Relaxed point defects in Ta3Ru (P4/nmm)

Each is one defect in a periodic cell, named by the atoms that it adds and removes. Nearby atoms may have rearranged, and its site needn't be the most stable one. Unless it was free, the lattice is the bulk crystal's, which may come from another functional.

One interstitial H atom (HRu16Ta48), relaxed in r2SCAN with the lattice free:
65
Lattice="-6.3893 -6.3893 0 -6.3893 6.3893 0 6.3893 0 -13.2163" pbc="T T T"
Ta -2.393 -2.398 -12.349
Ta 0.802 -2.4 -12.346
Ta -5.587 0.8 -12.346
Ta -2.392 0.798 -12.349
Ta 0.802 0.797 -12.343
Ta 3.996 0.798 -12.349
Ta -2.392 3.991 -12.349
Ta 0.802 3.993 -12.343
Ru -0.802 -3.994 -10.787
Ru -3.987 -0.798 -10.785
Ru -0.798 -0.801 -10.785
Ru 2.402 -0.801 -10.785
Ru -3.983 2.395 -10.787
Ru -0.794 2.395 -10.786
Ru 2.398 2.395 -10.786
Ru -0.798 5.591 -10.785
Ta -2.402 -5.599 -9.166
Ta -5.587 -2.396 -9.155
Ta -2.402 -2.39 -9.166
Ta 0.802 -2.392 -9.169
Ta -5.587 0.792 -9.169
Ta -2.383 0.79 -9.166
Ta 0.802 0.797 -9.155
Ta -2.383 4 -9.166
Ta -3.992 -3.994 -7.456
Ta -0.842 -3.994 -7.484
Ta -7.184 -0.8 -7.452
Ta -3.991 -0.8 -7.452
Ta -0.794 -0.799 -7.452
Ta 2.399 -0.799 -7.452
Ta -3.943 2.395 -7.484
Ta -0.793 2.395 -7.456
H -5.587 2.395 -6.611
Ta -5.587 -2.399 -5.766
Ta -2.393 -2.398 -5.77
Ta -8.782 0.798 -5.77
Ta -2.392 0.798 -5.77
Ta 0.802 0.8 -5.766
Ta -2.392 3.991 -5.77
Ta -5.587 0.75 -5.738
Ta -5.587 4.039 -5.738
Ta -3.989 -3.994 -4.067
Ta -7.192 -0.809 -4.056
Ta -3.982 -0.809 -4.056
Ta -0.803 -0.791 -4.056
Ta -7.19 2.395 -4.054
Ta -3.984 2.395 -4.054
Ta -0.796 2.395 -4.067
Ta -3.982 5.599 -4.056
Ru -5.587 -5.591 -2.436
Ru -8.783 -2.394 -2.437
Ru -5.587 -2.398 -2.436
Ru -2.391 -2.394 -2.437
Ru -8.78 0.795 -2.437
Ru -5.587 0.791 -2.435
Ru -2.394 0.795 -2.437
Ru -5.587 3.999 -2.435
Ta -7.185 -3.994 -0.879
Ta -3.989 -3.994 -0.879
Ta -10.38 -0.799 -0.873
Ta -7.184 -0.8 -0.873
Ta -3.991 -0.8 -0.873
Ta -0.794 -0.799 -0.873
Ta -7.182 2.395 -0.876
Ta -3.992 2.395 -0.876
